Relaxed structures: Ti6C5

Films of Ti6C5 with (110) faces were cut to different thicknesses. Each has the bulk's composition, and bare surfaces. The in-plane lattice was held at the bulk's, and all atoms relaxed.

Ti6C5 (C2/m), relaxed in PBEsol:
{"group": "C2/m", "cell": {"a": 5.272, "b": 9.105, "c": 5.271, "beta": 109.57}, "sites": [["C", "2a", 0, 0, 0], ["C", "4g", 0, 0.3334, 0], ["C", "4h", 0, 0.1667, 0.5], ["Ti", "4i", 0.238, 0, 0.7624], ["Ti", "8j", 0.2396, 0.1747, 0.2456]]}

The (110) surface of Ti6C5 (C2/m), 4.4 Å film, relaxed in r2SCAN:
11
Lattice="5.312 -0.0011 0 -0.8909 5.2297 0 0 0 16.6134" pbc="T T F"
Ti 1.783 1.864 6.614
C 1.035 0.07 6.83
Ti 4.54 3.42 7.343
C 3.486 1.516 7.568
Ti 1.765 4.833 8.145
C 0.889 2.83 8.307
Ti 0.013 0.827 8.468
C 3.604 4.144 9.046
Ti 2.551 2.24 9.27
C 1.634 0.362 9.783
Ti -0.005 3.797 9.999

The (110) surface of Ti6C5 (C2/m), 4.4 Å film, relaxed in PBEsol:
11
Lattice="5.2708 0 0 -0.8829 5.1862 0 0 0 16.6134" pbc="T T F"
Ti 1.766 1.874 6.623
C 1.02 0.079 6.844
Ti 4.492 3.4 7.339
C 3.461 1.506 7.563
Ti 1.755 4.787 8.129
C 0.883 2.807 8.307
Ti 0.011 0.827 8.485
C 3.576 4.109 9.05
Ti 2.545 2.214 9.274
C 1.629 0.349 9.769
Ti 0 3.741 9.991

The (110) surface of Ti6C5 (C2/m), 8.7 Å film, relaxed in r2SCAN:
22
Lattice="5.312 -0.0011 0 -0.8909 5.2297 0 0 0 20.9743" pbc="T T F"
Ti 1.798 1.859 6.592
C 1.004 0.094 6.856
Ti 4.494 3.43 7.366
C 3.501 1.512 7.483
Ti 1.752 4.817 8.043
C 0.884 2.798 8.225
Ti -0.004 0.842 8.522
C 3.56 4.161 8.998
Ti 2.566 2.252 9.373
C 1.784 0.291 9.777
Ti 0.016 3.668 10.128
Ti 2.651 4.824 10.847
C 1.775 2.971 11.198
Ti 0.993 1.009 11.601
C 4.42 4.329 11.977
Ti 3.563 2.42 12.452
C 2.675 0.463 12.75
Ti 0.915 3.674 12.931
C 0.057 1.749 13.492
Ti 3.485 5.06 13.608
C 2.554 3.168 14.119
Ti 1.761 1.402 14.382

The (110) surface of Ti6C5 (C2/m), 8.7 Å film, relaxed in PBEsol:
22
Lattice="5.2708 0 0 -0.8829 5.1862 0 0 0 20.9743" pbc="T T F"
Ti 1.777 1.865 6.62
C 0.992 0.097 6.882
Ti 4.455 3.406 7.379
C 3.476 1.5 7.505
Ti 1.744 4.775 8.056
C 0.878 2.78 8.251
Ti -0.001 0.839 8.549
C 3.532 4.128 9.013
Ti 2.555 2.232 9.383
C 1.768 0.289 9.78
Ti 0.018 3.629 10.127
Ti 2.631 4.793 10.848
C 1.763 2.946 11.194
Ti 0.977 1.003 11.591
C 4.388 4.293 11.962
Ti 3.532 2.397 12.425
C 2.653 0.455 12.723
Ti 0.905 3.647 12.919
C 0.056 1.735 13.469
Ti 3.465 5.016 13.595
C 2.54 3.138 14.092
Ti 1.755 1.37 14.354

The (110) surface of Ti6C5 (C2/m), 13.1 Å film, relaxed in r2SCAN:
33
Lattice="5.312 -0.0011 0 -0.8909 5.2297 0 0 0 25.3351" pbc="T T F"
Ti 1.799 1.86 6.575
C 1.005 0.093 6.84
Ti 4.492 3.433 7.348
C 3.499 1.514 7.472
Ti 1.755 4.819 8.03
C 0.882 2.8 8.207
Ti -0.003 0.846 8.511
C 3.56 4.162 8.98
Ti 2.561 2.25 9.356
C 1.779 0.289 9.754
Ti 0.021 3.675 10.115
Ti 2.659 4.826 10.851
C 1.775 2.973 11.196
Ti 0.99 0.998 11.628
C 4.438 4.314 11.936
Ti 3.546 2.418 12.386
C 2.669 0.431 12.668
Ti 0.902 3.673 12.949
C 0.009 1.778 13.399
Ti 3.458 5.094 13.708
C 2.673 3.119 14.14
Ti 1.789 1.266 14.484
Ti 4.427 2.417 15.22
C 3.56 0.573 15.581
Ti 1.886 3.842 15.979
C 0.887 1.93 16.355
Ti 0.03 0.017 16.824
C 3.566 3.291 17.128
Ti 2.693 1.273 17.305
C 0.949 4.578 17.863
Ti -0.044 2.659 17.987
C 4.333 0.769 18.495
Ti 2.649 4.232 18.76

The (110) surface of Ti6C5 (C2/m), 13.1 Å film, relaxed in PBEsol:
33
Lattice="5.2708 0 0 -0.8829 5.1862 0 0 0 25.3351" pbc="T T F"
Ti 1.779 1.864 6.621
C 0.993 0.097 6.884
Ti 4.455 3.408 7.381
C 3.476 1.501 7.511
Ti 1.747 4.776 8.061
C 0.878 2.782 8.252
Ti 0.002 0.842 8.556
C 3.534 4.129 9.013
Ti 2.553 2.229 9.384
C 1.766 0.287 9.777
Ti 0.024 3.634 10.132
Ti 2.64 4.793 10.866
C 1.764 2.949 11.209
Ti 0.975 0.992 11.631
C 4.405 4.28 11.943
Ti 3.518 2.395 12.381
C 2.649 0.428 12.668
Ti 0.897 3.648 12.954
C 0.009 1.763 13.392
Ti 3.439 5.05 13.704
C 2.651 3.094 14.126
Ti 1.775 1.25 14.469
Ti 4.391 2.408 15.203
C 3.531 0.569 15.558
Ti 1.862 3.813 15.951
C 0.881 1.914 16.322
Ti 0.025 0.014 16.779
C 3.536 3.26 17.083
Ti 2.668 1.266 17.275
C 0.939 4.541 17.824
Ti -0.04 2.635 17.955
C 4.304 0.76 18.451
Ti 2.635 4.178 18.714
